Relaxed structures: P42/mnm MoO2(100) on R-3m B6As(10-11)

6 cells of MoO2(100) on 3 of B6As(10-11), with [001] along [1-10-1]; the film is strained by +1.9% and −1.9% in the plane and −0.6% along its normal. The learned potential PET-MAD placed the film on the substrate, for up to three pairs of terminations. DFT then relaxed up to 6 Å on each side of the interface, with the rest of the substrate held and the rest of the film rigid, and the same atoms of each slab alone.

The interface (24 As, 144 B, 30 Mo and 60 O atoms), relaxed in r2SCAN+rVV10:
258
Lattice="5.3108 0 0 0.0081 15.0183 0 0 0 44.8" pbc="T T F"
As 0.724 4.26 6.536
As 2.497 9.266 6.536
As 4.27 14.273 6.536
B 3.371 2.381 7.4
B 5.144 7.388 7.4
B 1.606 12.394 7.4
B 2.011 1.417 7.483
B 3.784 6.424 7.483
B 0.246 11.43 7.483
B 3.516 0.684 7.815
B 1.818 3.082 7.814
B 5.289 5.69 7.815
B 3.591 8.088 7.814
B 1.752 10.696 7.815
B 0.053 13.094 7.814
B 4.489 1.945 8.684
B 3.328 3.584 8.683
B 0.951 6.951 8.684
B 5.101 8.59 8.683
B 2.724 11.957 8.684
B 1.563 13.596 8.683
B 1.996 0.242 8.769
B 0.895 1.801 8.767
B 3.769 5.248 8.769
B 2.668 6.807 8.767
B 0.232 10.254 8.769
B 4.441 11.813 8.767
B 3.495 0.757 9.582
B 1.877 3.042 9.582
B 5.268 5.763 9.582
B 3.65 8.048 9.582
B 1.731 10.769 9.582
B 0.112 13.054 9.582
B 3.435 2.43 10.043
B 5.208 7.436 10.043
B 1.67 12.442 10.043
B 1.99 1.407 10.267
B 3.763 6.413 10.267
B 0.225 11.419 10.267
As 0.897 4.388 10.669
As 2.67 9.394 10.669
As 4.443 14.4 10.669
As 4.429 3.13 11.627
As 0.891 8.136 11.627
As 2.664 13.142 11.627
B 1.575 1.113 11.987
B 3.348 6.12 11.987
B 5.121 11.126 11.987
B 0.111 0.078 12.24
B 1.884 5.085 12.24
B 3.657 10.091 12.24
B 0.074 1.746 12.698
B 3.443 4.493 12.698
B 1.847 6.752 12.698
B 5.216 9.499 12.698
B 3.62 11.758 12.698
B 1.678 14.505 12.698
B 2.671 0.725 13.489
B 1.575 2.276 13.489
B 4.444 5.731 13.489
B 3.348 7.282 13.489
B 0.907 10.737 13.489
B 5.121 12.288 13.489
B 4.42 0.533 13.637
B 1.979 3.989 13.637
B 0.883 5.54 13.637
B 3.752 8.995 13.637
B 2.656 10.546 13.637
B 0.214 14.001 13.637
B 0.111 1.772 14.427
B 3.48 4.519 14.427
B 1.884 6.778 14.427
B 5.253 9.525 14.427
B 3.657 11.784 14.427
B 1.715 14.531 14.427
B 1.67 1.18 14.885
B 3.443 6.186 14.885
B 5.216 11.193 14.885
B 0.206 0.145 15.139
B 1.979 5.152 15.139
B 3.752 10.158 15.139
As 4.436 3.135 15.499
As 0.898 8.141 15.499
As 2.671 13.147 15.499
As 2.656 1.877 16.473
As 4.429 6.883 16.473
As 0.891 11.889 16.473
B 1.575 4.867 16.834
B 3.348 9.873 16.834
B 5.121 14.879 16.834
B 0.111 3.832 17.087
B 1.884 8.838 17.087
B 3.657 13.844 17.087
B 3.612 0.493 17.545
B 1.67 3.24 17.545
B 0.074 5.499 17.545
B 3.443 8.246 17.545
B 1.847 10.505 17.545
B 5.216 13.252 17.545
B 5.113 1.023 18.335
B 2.671 4.478 18.335
B 1.575 6.029 18.335
B 4.444 9.484 18.335
B 3.348 11.035 18.335
B 0.907 14.491 18.335
B 0.206 2.736 18.484
B 4.42 4.287 18.484
B 1.979 7.742 18.484
B 0.883 9.293 18.484
B 3.752 12.748 18.484
B 2.656 14.299 18.484
B 3.649 0.519 19.274
B 1.707 3.266 19.274
B 0.111 5.525 19.274
B 3.48 8.272 19.274
B 1.884 10.531 19.274
B 5.253 13.278 19.274
B 1.67 4.934 19.732
B 3.443 9.94 19.732
B 5.216 14.946 19.732
B 0.206 3.899 19.985
B 1.979 8.905 19.985
B 3.752 13.911 19.985
As 4.425 6.882 20.329
As 2.677 1.889 20.353
As 0.903 11.903 20.351
As 0.898 0.626 21.314
As 2.651 5.636 21.325
As 4.411 10.661 21.306
B 5.141 3.609 21.669
B 1.545 8.622 21.68
B 3.355 13.62 21.706
B 3.68 2.577 21.942
B 0.086 7.588 21.9
B 1.879 12.598 21.948
B 0.03 9.259 22.335
B 5.247 1.986 22.4
B 3.647 4.257 22.37
B 1.642 6.995 22.41
B 3.431 11.985 22.434
B 1.864 14.279 22.396
B 5.156 4.779 23.128
B 0.951 3.234 23.162
B 4.336 8.069 23.249
B 2.6 8.246 23.211
B 1.512 9.783 23.181
B 4.435 13.225 23.231
B 3.378 14.788 23.218
B 2.691 3.068 23.334
B 0.172 6.475 23.283
B 1.94 11.485 23.342
B 0.864 13.082 23.324
B 3.79 1.483 23.352
B 5.311 9.321 24.03
B 5.309 1.999 24.129
B 3.723 4.353 24.076
B 1.895 14.365 24.104
B 1.63 6.986 24.161
B 3.427 11.974 24.178
B 5.309 3.709 24.544
B 1.511 8.672 24.578
B 3.425 13.657 24.628
B 5.31 7.653 24.689
B 3.825 2.721 24.763
B 1.881 12.727 24.756
As 0.987 0.685 25.336
As 2.777 5.685 25.286
As 4.535 10.667 25.333
O 0.608 4.072 25.808
O 1.719 9.106 25.933
O 4.758 7.559 26.017
O 3.871 13.872 25.978
O 1.45 12.753 26.139
O 3.638 2.695 26.196
Mo 2.641 4.136 27.243
Mo 5.308 9.103 27.206
Mo 0.255 14.182 27.175
Mo 5.009 3.855 27.433
Mo 2.828 8.901 27.453
Mo 2.597 13.892 27.461
O 3.994 0.072 28.257
O 1.152 5.038 28.27
O 1.436 10.012 28.315
O 3.904 5.089 28.404
O 4.065 10.03 28.396
O 5.29 12.558 28.496
O 1.409 15.007 28.504
O 5.241 2.417 28.614
O 2.554 2.601 28.587
O 2.664 7.435 28.581
O 0.028 7.625 28.583
O 2.652 12.464 28.643
Mo 3.806 1.489 29.713
Mo 1.189 6.49 29.705
Mo 1.203 11.518 29.719
Mo 4.128 11.55 29.738
Mo 1.418 1.528 29.759
Mo 4.111 6.553 29.755
O 5.261 0.488 30.783
O 2.641 5.493 30.76
O 2.655 10.501 30.761
O 2.621 0.418 30.872
O 5.302 5.42 30.857
O 5.311 10.429 30.862
O 3.945 2.94 31.043
O 1.309 7.948 31.048
O 1.298 12.962 31.035
O 4.001 12.968 31.043
O 1.327 2.957 31.067
O 3.982 7.961 31.052
Mo 2.64 4.008 32.146
Mo 5.296 4.008 32.146
Mo 2.643 9.014 32.146
Mo 5.299 9.014 32.146
Mo 2.646 14.02 32.146
Mo 5.301 14.02 32.146
O 1.311 0.053 33.279
O 3.966 0.053 33.279
O 1.313 5.059 33.279
O 3.969 5.059 33.279
O 1.316 10.066 33.279
O 3.971 10.066 33.279
O 2.641 2.564 33.495
O 5.296 2.564 33.495
O 2.644 7.57 33.495
O 5.299 7.57 33.495
O 2.646 12.576 33.495
O 5.302 12.576 33.495
Mo 1.311 1.487 34.542
Mo 3.966 1.487 34.542
Mo 1.313 6.493 34.542
Mo 3.969 6.493 34.542
Mo 1.316 11.499 34.542
Mo 3.972 11.499 34.542
O 2.64 0.458 35.756
O 5.295 0.458 35.756
O 2.643 5.464 35.756
O 5.298 5.464 35.756
O 2.645 10.47 35.756
O 5.301 10.47 35.756
O 1.309 2.886 36.035
O 3.965 2.886 36.035
O 1.312 7.892 36.035
O 3.967 7.892 36.035
O 1.315 12.898 36.035
O 3.97 12.898 36.035
Mo 2.64 4.037 36.94
Mo 5.295 4.037 36.94
Mo 2.643 9.043 36.94
Mo 5.298 9.043 36.94
Mo 2.645 14.049 36.94
Mo 5.301 14.049 36.94
O 1.31 4.144 38.307
O 3.966 4.144 38.307
O 1.313 9.15 38.307
O 3.969 9.15 38.307
O 1.316 14.157 38.307
O 3.971 14.157 38.307

The strained slab of P42/mnm MoO2(100) alone (30 Mo and 60 O atoms), relaxed in r2SCAN+rVV10:
90
Lattice="5.3108 0 0 0.0081 15.0183 0 0 0 25.6" pbc="T T F"
O 1.407 3.847 6.688
O 4.105 3.84 6.691
O 4.057 8.849 6.689
O 1.463 8.856 6.686
O 1.454 13.854 6.691
O 4.069 13.862 6.687
Mo 2.755 4.119 8.029
Mo 0.105 9.103 8.011
Mo 0.105 14.131 8.029
Mo 0.102 4.035 8.074
Mo 2.759 9.061 8.089
Mo 2.763 14.049 8.073
O 1.46 0.319 8.81
O 4.048 0.321 8.811
O 1.394 5.327 8.811
O 4.119 5.326 8.81
O 1.426 10.332 8.811
O 4.094 10.33 8.811
O 2.755 2.749 9.243
O 0.102 7.749 9.246
O 0.105 12.749 9.231
O 0.1 2.617 9.303
O 2.758 7.63 9.299
O 2.761 12.639 9.31
Mo 1.55 1.606 10.416
Mo 3.96 1.607 10.416
Mo 1.308 6.612 10.416
Mo 4.207 6.612 10.415
Mo 1.313 11.618 10.415
Mo 4.209 11.618 10.415
O 0.099 0.54 11.383
O 2.757 5.543 11.383
O 2.76 10.548 11.388
O 2.755 0.45 11.469
O 0.103 5.454 11.467
O 0.105 10.466 11.468
O 1.45 2.994 11.736
O 4.062 2.994 11.736
O 1.418 7.999 11.737
O 4.099 7.999 11.736
O 1.41 13.008 11.734
O 4.112 13.008 11.734
Mo 0.101 4.079 12.821
Mo 2.756 4.079 12.821
Mo 0.103 9.085 12.821
Mo 2.759 9.085 12.821
Mo 0.106 14.091 12.821
Mo 2.761 14.091 12.821
O 1.426 0.124 13.954
O 4.082 0.124 13.954
O 1.429 5.13 13.954
O 4.084 5.13 13.954
O 1.432 10.136 13.954
O 4.087 10.136 13.954
O 0.101 2.634 14.17
O 2.756 2.634 14.17
O 0.104 7.64 14.17
O 2.759 7.64 14.17
O 0.107 12.646 14.17
O 2.762 12.646 14.17
Mo 1.426 1.558 15.217
Mo 4.082 1.558 15.217
Mo 1.429 6.564 15.217
Mo 4.085 6.564 15.217
Mo 1.432 11.57 15.217
Mo 4.087 11.57 15.217
O 0.1 0.528 16.431
O 2.755 0.528 16.431
O 0.103 5.534 16.431
O 2.758 5.534 16.431
O 0.105 10.54 16.431
O 2.761 10.54 16.431
O 1.425 2.956 16.71
O 4.08 2.956 16.71
O 1.428 7.963 16.71
O 4.083 7.963 16.71
O 1.43 12.969 16.71
O 4.086 12.969 16.71
Mo 0.1 4.108 17.615
Mo 2.755 4.108 17.615
Mo 0.103 9.114 17.615
Mo 2.758 9.114 17.615
Mo 0.105 14.12 17.615
Mo 2.761 14.12 17.615
O 1.426 4.215 18.982
O 4.081 4.215 18.982
O 1.429 9.221 18.982
O 4.084 9.221 18.982
O 1.431 14.227 18.982
O 4.087 14.227 18.982
